Relaxed structures: R-3 CaSnO3(10-14) on F-43m BP(110)

1 cell of CaSnO3(10-14) on 3 of BP(110), with [1-210] along [1-1-2]; the film is strained by +0.7% and −3.7% in the plane and +1.4% along its normal. The learned potential PET-MAD placed the film on the substrate, for up to three pairs of terminations. DFT then relaxed up to 6 Å on each side of the interface, with the rest of the substrate held and the rest of the film rigid, and the same atoms of each slab alone.

The strained slab of R-3 CaSnO3(10-14) alone (14 Ca, 42 O and 14 Sn atoms), relaxed in r2SCAN+rVV10:
70
Lattice="3.201 4.527 0 -6.4021 4.527 0 0 0 33.6" pbc="T T F"
O 0.431 1.191 6.576
O 1.082 3.971 7.203
O -3.084 5.241 7.152
Sn -4.456 6.641 7.538
Ca -1.083 4.33 7.665
Ca -4.146 3.362 7.902
Sn -0.781 0.696 8.082
O -2.017 2.356 8.294
O -3.083 7.881 8.454
O 0.892 1.508 9.184
O -1.096 5.721 9.454
O -3.523 3.878 10.133
O 1.722 4.901 10.082
Sn -2.617 2.005 10.387
Ca -5.703 4.179 10.67
Ca 0.935 2.935 10.92
Sn -2.155 5.089 11.099
O -1.253 3.218 11.328
O -3.293 6.726 11.45
O -0.45 5.889 12.063
O -5.643 5.545 12.473
O -2.792 4.703 13.107
O 1.548 3.687 13.179
Sn -3.937 6.347 13.434
Ca -0.622 3.988 13.647
Ca -3.596 2.723 13.908
Sn -0.281 0.366 14.121
O -1.427 2.01 14.448
O -2.564 7.553 14.377
O -4.978 5.696 15.082
O -0.567 5.351 15.492
O 2.283 4.509 16.127
O -2.979 3.494 16.199
Sn -2.063 1.627 16.454
Ca -5.15 3.795 16.666
Ca 1.479 2.529 16.928
Sn -1.608 4.7 17.141
O -0.69 2.833 17.396
O -2.754 6.344 17.468
O 0.097 5.503 18.102
O -5.095 5.158 18.512
O -2.245 4.316 19.146
O 2.096 3.3 19.218
Sn -3.39 5.96 19.473
Ca -0.075 3.602 19.686
Ca -3.049 2.336 19.947
Sn -6.136 4.506 20.16
O -2.017 7.166 20.415
O -0.88 1.623 20.488
O -4.431 5.309 21.121
O -0.02 4.965 21.531
O 2.825 4.124 22.144
O -2.42 3.105 22.261
Sn -1.517 1.234 22.498
Ca -4.605 3.393 22.685
Ca -4.365 6.671 22.93
Sn -1.055 4.318 23.205
O -0.147 2.445 23.461
O -2.192 5.952 23.513
O 0.628 5.123 24.144
O -4.562 4.819 24.419
O -3.786 7.49 25.147
O -1.65 3.966 25.297
Sn -2.886 5.622 25.517
Ca 0.475 2.958 25.694
Ca -2.58 1.994 25.922
Sn -5.617 4.207 26.074
O -1.542 6.871 26.401
O -0.591 1.083 26.463
O -4.097 5.14 27.032
